Relaxed surfaces of Hf2BBe (Amm2)

Miller indices refer to the conventional cell with roughly a = 3.4 Å, b = 3.5 Å, c = 9.5 Å. A slab's termination, or an adsorbate's site, needn't be the most stable one. Unless it was free, the lattice is the bulk crystal's, which may come from another functional.

A (001) slab (3 B, 3 Be and 6 Hf atoms, net moment 0.9 μB), relaxed in r2SCAN with the first 4 atoms held:
12
Lattice="3.379 0 0 0 3.5481 0 0 0 27.0974" pbc="T T F"
Hf 1.689 1.774 12.212
B 0 0 12.949
Be 1.689 0 14.056
Hf 0 1.774 14.885
Hf 1.689 0 7.583
B 0 1.774 8.252
Be 1.689 1.774 9.365
Hf 0 0 10.181
Hf 1.689 0 16.902
B 0 1.774 17.686
Be 1.689 1.774 18.747
Hf 0 0 19.503
